Relaxed structures: Rh(001) on ZrN(001) (rock salt structure)

The metal film is strained to fit the substrate, and the learned potential PET-MAD placed it. DFT then relaxed the substrate's upper half and the film's two nearest planes, with the rest of the film rigid.

The substrate's slab alone (36 N and 36 Zr atoms), relaxed in r2SCAN+rVV10:
72
Lattice="9.7096 0 0 0 9.7096 0 0 0 26.0932" pbc="T T F"
N 0 0 5.5
N 3.237 0 5.5
N 6.473 0 5.5
N 0 3.236 5.5
N 3.237 3.236 5.5
N 6.473 3.236 5.5
N 0 6.473 5.5
N 3.237 6.473 5.5
N 6.473 6.473 5.5
Zr 1.618 1.618 5.649
Zr 4.855 1.618 5.649
Zr 8.091 1.618 5.649
Zr 1.618 4.854 5.649
Zr 4.855 4.854 5.649
Zr 8.091 4.854 5.649
Zr 1.618 8.091 5.649
Zr 4.855 8.091 5.649
Zr 8.091 8.091 5.649
Zr 0 0 7.828
Zr 3.236 0 7.828
Zr 6.473 0 7.828
N 1.618 1.618 7.828
N 4.855 1.618 7.828
N 8.091 1.618 7.828
Zr 0 3.236 7.828
Zr 3.236 3.236 7.828
Zr 6.473 3.236 7.828
N 1.618 4.855 7.828
N 4.855 4.855 7.828
N 8.091 4.855 7.828
Zr 0 6.473 7.828
Zr 3.236 6.473 7.828
Zr 6.473 6.473 7.828
N 1.618 8.091 7.828
N 4.855 8.091 7.828
N 8.091 8.091 7.828
N -0.001 -0.001 10.145
N 3.236 -0.001 10.145
N 6.472 -0.001 10.145
Zr 1.618 1.617 10.102
Zr 4.854 1.617 10.102
Zr 8.091 1.617 10.102
N -0.001 3.236 10.145
N 3.236 3.236 10.145
N 6.472 3.236 10.145
Zr 1.618 4.854 10.102
Zr 4.854 4.854 10.102
Zr 8.091 4.854 10.102
N -0.001 6.472 10.145
N 3.236 6.472 10.145
N 6.472 6.472 10.145
Zr 1.618 8.091 10.102
Zr 4.854 8.091 10.102
Zr 8.091 8.091 10.102
Zr -0.001 3.235 12.302
Zr 3.236 3.235 12.302
Zr 6.472 3.235 12.302
Zr -0.001 6.472 12.302
Zr 3.236 6.472 12.302
Zr 6.472 6.472 12.302
Zr -0.001 9.708 12.302
Zr 3.236 9.708 12.302
Zr 6.472 9.708 12.302
N 1.617 1.617 12.444
N 4.854 1.617 12.444
N 8.09 1.617 12.444
N 1.617 4.853 12.444
N 4.854 4.853 12.444
N 8.09 4.853 12.444
N 1.617 8.09 12.444
N 4.854 8.09 12.444
N 8.09 8.09 12.444

The strained film alone (52 Rh atoms), relaxed in r2SCAN+rVV10:
52
Lattice="9.7096 0 0 0 9.7096 0 0 0 26.0932" pbc="T T F"
Rh 4.386 0.086 14.778
Rh 8.12 0.832 14.778
Rh 2.145 1.579 14.778
Rh 5.879 2.326 14.778
Rh 9.614 3.073 14.778
Rh 3.639 3.82 14.778
Rh 7.373 4.567 14.778
Rh 1.398 5.314 14.778
Rh 5.132 6.061 14.778
Rh 8.867 6.808 14.778
Rh 2.892 7.554 14.778
Rh 6.626 8.301 14.778
Rh 0.651 9.048 14.778
Rh 6.25 0.459 16.591
Rh 0.275 1.206 16.591
Rh 4.01 1.953 16.591
Rh 7.744 2.7 16.591
Rh 1.769 3.447 16.591
Rh 5.503 4.194 16.591
Rh 9.238 4.941 16.591
Rh 3.263 5.688 16.591
Rh 6.997 6.434 16.591
Rh 1.022 7.181 16.591
Rh 4.756 7.928 16.591
Rh 8.491 8.675 16.591
Rh 2.516 9.422 16.591
Rh 4.383 0.086 18.476
Rh 8.117 0.833 18.476
Rh 2.142 1.58 18.476
Rh 5.877 2.327 18.476
Rh 9.611 3.074 18.476
Rh 3.636 3.821 18.476
Rh 7.37 4.568 18.476
Rh 1.395 5.315 18.476
Rh 5.13 6.061 18.476
Rh 8.864 6.808 18.476
Rh 2.889 7.555 18.476
Rh 6.623 8.302 18.476
Rh 0.648 9.049 18.476
Rh 6.25 0.46 20.37
Rh 0.275 1.207 20.37
Rh 4.009 1.954 20.37
Rh 7.744 2.701 20.37
Rh 1.769 3.447 20.37
Rh 5.503 4.194 20.37
Rh 9.238 4.941 20.37
Rh 3.263 5.688 20.37
Rh 6.997 6.435 20.37
Rh 1.022 7.182 20.37
Rh 4.756 7.929 20.37
Rh 8.491 8.676 20.37
Rh 2.516 9.422 20.37
